Relaxed crystal structures

Pd3Ge (I4/mcm), relaxed in r2SCAN:
{"group": "I4/mcm", "cell": {"a": 5.444, "c": 8.036}, "sites": [["Pd", "4a", 0, 0, 0.25], ["Pd", "8h", 0.1896, 0.6896, 0], ["Ge", "4b", 0, 0.5, 0.25]]}

Pd4Ge (P-1), relaxed in r2SCAN:
{"group": "P-1", "cell": {"a": 5.27, "b": 5.298, "c": 6.551, "alpha": 66.75, "beta": 78.27, "gamma": 62.75}, "sites": [["Pd", "2i", 0.0049, 0.1815, 0.1002], ["Pd", "2i", 0.1675, 0.4193, 0.3248], ["Pd", "2i", 0.2927, 0.787, 0.4976], ["Pd", "2i", 0.4757, 0.3034, 0.9199], ["Ge", "2i", 0.2931, 0.1003, 0.7217]]}
